Relaxed surfaces of Ba3Ir2O9 (R-3c)

Miller indices refer to the conventional cell with roughly a = 10.2 Å, c = 14.3 Å. A slab's termination, or an adsorbate's site, needn't be the most stable one. Unless it was free, the lattice is the bulk crystal's, which may come from another functional.

A (01-15) slab with O2H added as an adsorbate (18 Ba, 1 H, 12 Ir and 56 O atoms, net moment 1 μB), relaxed in r2SCAN with the first 24 atoms held:
87
Lattice="10.0419 0 0 5.0209 15.2295 0 0 0 25.0205" pbc="T T F"
O 4.308 11.204 6.227
O 7.06 9.955 6.556
O 1.059 1.673 6.731
Ir 5.376 10.058 6.988
O 8.475 0.371 7.078
Ba 3.329 0.065 7.256
O 5.833 14.252 7.568
O 10.754 14.197 7.685
Ir 10.074 0.679 7.895
Ba 13.161 13.063 7.875
O 4.035 5.196 8.028
O 8.507 12.829 8.128
O 4.762 9.013 8.244
O 6.62 3.809 8.425
Ba 1.738 3.704 8.474
O 10.948 11.584 8.565
Ba 8.737 10.204 8.74
O 4.175 2.526 8.754
O 9.364 2.338 8.895
Ir 5.014 4.164 9.2
Ir 10.069 13.209 9.17
O 1.515 1.08 9.31
Ba 6.646 1.088 9.344
O 10.922 8.632 9.305
Ba 3.414 7.261 9.713
O 8.445 7.355 9.736
O 9.195 14.861 9.689
O 14.303 15.144 9.682
O 10.847 5.91 9.936
O 11.655 13.58 10.1
O 4.307 11.947 10.217
Ba 6.792 13.565 10.181
O 5.76 5.758 10.251
Ba 8.28 4.552 10.427
Ir 10.105 7.533 10.536
O 9.313 12.187 10.548
Ir 10.046 1.521 10.64
O 3.541 4.561 10.617
O 6.725 10.54 10.667
O 5.755 3.288 10.92
Ba 11.693 10.831 11.036
O 10.88 3.134 11.092
O 4.255 9.267 11.167
Ba 3.436 1.601 11.405
O 8.432 1.848 11.527
Ir 5.109 10.885 11.523
O 9.414 9.149 11.576
O 11.637 7.881 11.854
O 5.776 0.306 11.966
O 0.796 0.46 11.969
Ir 5.059 4.89 11.952
Ba 6.91 7.857 12.005
Ba 13.31 14.167 12.141
O 9.417 6.679 12.237
O 8.468 14.133 12.398
O 4.327 6.528 12.521
O 5.876 12.499 12.479
Ba 1.729 5.177 12.619
O 6.718 5.058 12.757
O 13.661 11.352 12.842
O 10.946 12.842 12.779
Ba 8.474 11.392 13.097
O 4.21 3.793 13.175
Ir 10.177 8.28 13.291
O 5.796 10.088 13.271
Ir 10.05 14.488 13.351
Ba 6.422 2.291 13.786
Ba 3.436 8.705 13.845
O 11.023 9.904 13.751
O 4.144 0.853 13.97
O 8.588 8.62 14.108
Ir 5.086 11.766 14.237
O 11.636 14.865 14.332
O 11.117 7.201 14.464
O 14.349 13.424 14.582
Ba 6.905 14.743 14.561
O 10.87 3.936 14.688
O 9.406 13.457 14.796
O 6.674 12.112 15.078
Ba 11.865 12.378 15.151
O 4.087 10.809 15.457
Ir 9.815 2.926 15.686
O 8.069 2.65 15.844
H 10.434 6 15.786
O 0.614 1.457 16.057
O 9.259 4.676 16.479
O 10.233 5.627 16.68

A (01-15) slab with O2H added as an adsorbate (18 Ba, 1 H, 12 Ir and 56 O atoms, net moment 1 μB), relaxed in r2SCAN with the first 24 atoms held:
87
Lattice="10.0419 0 0 5.0209 15.2295 0 0 0 25.0205" pbc="T T F"
O 4.308 11.204 6.227
O 7.06 9.955 6.556
O 1.059 1.673 6.731
Ir 5.376 10.058 6.988
O 8.475 0.371 7.078
Ba 3.329 0.065 7.256
O 5.833 14.252 7.568
O 10.754 14.197 7.685
Ir 10.074 0.679 7.895
Ba 13.161 13.063 7.875
O 4.035 5.196 8.028
O 8.507 12.829 8.128
O 4.762 9.013 8.244
O 6.62 3.809 8.425
Ba 1.738 3.704 8.474
O 10.948 11.584 8.565
Ba 8.737 10.204 8.74
O 4.175 2.526 8.754
O 9.364 2.338 8.895
Ir 5.014 4.164 9.2
Ir 10.069 13.209 9.17
O 1.515 1.08 9.31
Ba 6.646 1.088 9.344
O 10.922 8.632 9.305
Ba 3.416 7.261 9.713
O 8.446 7.355 9.738
O 9.196 14.861 9.69
O 14.303 15.144 9.683
O 10.846 5.909 9.936
O 11.655 13.58 10.1
O 4.308 11.948 10.218
Ba 6.793 13.566 10.182
O 5.761 5.758 10.251
Ba 8.281 4.552 10.425
Ir 10.106 7.533 10.536
O 9.313 12.186 10.547
Ir 10.047 1.521 10.641
O 3.541 4.562 10.619
O 6.725 10.54 10.666
O 5.755 3.287 10.919
Ba 11.695 10.832 11.035
O 10.881 3.134 11.089
O 4.256 9.268 11.166
Ba 3.436 1.602 11.408
O 8.433 1.849 11.527
Ir 5.11 10.885 11.522
O 9.416 9.149 11.576
O 11.64 7.882 11.851
O 5.778 0.306 11.966
O 0.797 0.46 11.969
Ir 5.06 4.89 11.952
Ba 6.912 7.855 12.006
Ba 13.311 14.166 12.141
O 9.421 6.68 12.239
O 8.468 14.135 12.399
O 4.331 6.528 12.523
O 5.878 12.498 12.479
Ba 1.73 5.177 12.618
O 6.721 5.057 12.755
O 13.662 11.351 12.842
O 10.947 12.842 12.78
Ba 8.475 11.393 13.097
O 4.212 3.791 13.175
Ir 10.179 8.282 13.29
O 5.798 10.087 13.271
Ir 10.052 14.489 13.351
Ba 6.428 2.293 13.786
Ba 3.438 8.703 13.845
O 11.025 9.904 13.753
O 4.146 0.854 13.97
O 8.591 8.622 14.106
Ir 5.088 11.765 14.237
O 11.64 14.866 14.331
O 11.123 7.2 14.461
O 14.351 13.423 14.582
Ba 6.902 14.744 14.556
O 10.898 3.871 14.654
O 9.408 13.459 14.796
O 6.675 12.112 15.079
Ba 11.866 12.377 15.151
O 4.088 10.808 15.456
Ir 9.81 2.911 15.669
H 10.512 6 15.739
O 8.056 2.708 15.847
O 0.555 1.415 16.053
O 9.341 4.687 16.466
O 10.351 5.606 16.634

A (01-15) slab (18 Ba, 12 Ir and 54 O atoms), relaxed in r2SCAN with the first 24 atoms held:
84
Lattice="10.0419 0 0 5.0209 15.2295 0 0 0 25.0205" pbc="T T F"
O 4.308 11.204 6.227
O 7.06 9.955 6.556
O 1.059 1.673 6.731
Ir 5.376 10.058 6.988
O 8.475 0.371 7.078
Ba 3.329 0.065 7.256
O 5.833 14.252 7.568
O 10.754 14.197 7.685
Ir 10.074 0.679 7.895
Ba 13.161 13.063 7.875
O 4.035 5.196 8.028
O 8.507 12.829 8.128
O 4.762 9.013 8.244
O 6.62 3.809 8.425
Ba 1.738 3.704 8.474
O 10.948 11.584 8.565
Ba 8.737 10.204 8.74
O 4.175 2.526 8.754
O 9.364 2.338 8.895
Ir 5.014 4.164 9.2
Ir 10.069 13.209 9.17
O 1.515 1.08 9.31
Ba 6.646 1.088 9.344
O 10.922 8.632 9.305
Ba 3.413 7.257 9.719
O 8.45 7.333 9.742
O 9.194 14.862 9.685
O 14.302 15.147 9.682
O 10.853 5.9 9.949
O 11.657 13.581 10.096
O 4.317 11.958 10.221
Ba 6.793 13.564 10.173
O 5.753 5.757 10.256
Ba 8.281 4.561 10.413
Ir 10.112 7.529 10.536
O 9.315 12.189 10.548
Ir 10.048 1.522 10.642
O 3.535 4.559 10.623
O 6.732 10.545 10.659
O 5.753 3.287 10.924
Ba 11.705 10.83 11.024
O 10.885 3.132 11.106
O 4.262 9.274 11.154
Ba 3.43 1.604 11.401
O 8.435 1.853 11.53
Ir 5.119 10.885 11.519
O 9.416 9.15 11.557
O 11.651 7.889 11.835
O 5.797 0.315 11.95
O 0.797 0.45 11.961
Ir 5.048 4.889 11.955
Ba 6.927 7.852 12.012
Ba 13.332 14.16 12.136
O 9.438 6.684 12.251
O 8.493 14.137 12.372
O 4.314 6.521 12.529
O 5.894 12.493 12.488
Ba 11.742 5.169 12.692
O 6.71 5.059 12.759
O 13.674 11.349 12.84
O 10.968 12.849 12.762
Ba 8.487 11.38 13.082
O 4.199 3.791 13.181
Ir 10.199 8.308 13.281
O 5.807 10.075 13.26
Ir 10.068 14.49 13.332
Ba 6.439 2.28 13.724
O 11.032 9.948 13.717
Ba 3.442 8.711 13.829
O 4.162 0.854 13.951
O 8.609 8.65 14.099
Ir 5.098 11.745 14.24
O 11.649 14.872 14.321
O 11.181 7.279 14.438
Ba 6.925 14.674 14.541
O 14.364 13.403 14.589
O 10.821 3.713 14.733
O 9.414 13.453 14.77
O 6.687 12.067 15.087
Ba 11.872 12.361 15.123
O 4.092 10.789 15.454
Ir 9.916 2.512 15.611
O 8.185 2.661 15.769
O 0.724 1.153 16.299
